Relaxed point defects in PtO (P42/mmc)

Each is one defect in a periodic cell, named by the atoms that it adds and removes. Nearby atoms may have rearranged, and its site needn't be the most stable one. Unless it was free, the lattice is the bulk crystal's, which may come from another functional.

One interstitial N atom (NO32Pt32), relaxed in PBEsol with the lattice free:
65
Lattice="6.2699 6.2965 -5.301 -6.1895 6.208 -5.3106 -6.1814 6.1912 5.2808" pbc="T T T"
Pt -1.601 12.36 -8.054
Pt 1.619 9.385 -7.954
O -3.051 9.334 -6.64
O 0.036 9.286 -6.641
O -3.087 12.439 -6.645
O -0.435 12.09 -6.542
Pt -6.172 7.772 -5.307
Pt -3.007 7.772 -5.339
Pt 0.075 7.761 -5.312
Pt 3.144 7.865 -5.339
Pt -6.138 10.895 -5.307
Pt -3.05 10.885 -5.308
Pt -6.115 14.01 -5.308
Pt -2.996 14.024 -5.325
Pt -6.082 17.135 -5.314
Pt -0.091 10.753 -5.192
O -2.969 6.209 -4.061
O 3.081 6.314 -4.06
O -6.184 6.216 -3.98
O 0.06 6.248 -3.988
O -6.135 9.338 -3.991
O -2.994 9.319 -3.992
O -6.125 12.452 -4.005
O -3.003 12.47 -4.005
O 0.097 12.461 -3.957
O -6.109 15.57 -3.995
O 0.123 9.246 -3.904
Pt -1.472 6.238 -2.675
Pt 1.578 6.262 -2.665
Pt -4.517 6.378 -2.711
Pt -7.68 9.318 -2.667
Pt -4.558 9.372 -2.683
Pt -7.683 12.434 -2.699
Pt -4.567 12.463 -2.698
Pt -1.452 12.493 -2.662
Pt -7.686 15.53 -2.691
Pt -1.541 3.167 -2.628
Pt 1.574 3.195 -2.629
Pt -1.449 9.316 -2.633
Pt 1.673 9.335 -2.625
O -6.096 9.397 -1.352
O -9.219 12.41 -1.379
O -6.124 12.44 -1.389
O -3.033 12.488 -1.375
O -3.102 3.128 -1.332
O 0.024 3.139 -1.304
O 0.055 6.244 -1.313
O -2.983 6.269 -1.342
O -9.225 9.278 -1.343
O -3.014 9.366 -1.341
O 0.101 9.351 -1.305
N -5.595 6.539 -1.191
Pt -9.205 10.844 -0.054
Pt -3.053 10.934 -0.051
Pt -3.061 4.679 -0.014
Pt -3.006 7.817 -0.003
Pt -6.13 10.92 -0.028
Pt -5.933 7.892 0.065
O -3.069 3.099 1.317
O -3.053 6.231 1.303
O -9.252 9.31 1.299
O -3.056 9.393 1.305
O -6.17 9.453 1.377
Pt -4.611 6.184 2.639
O -6.167 6.188 3.971
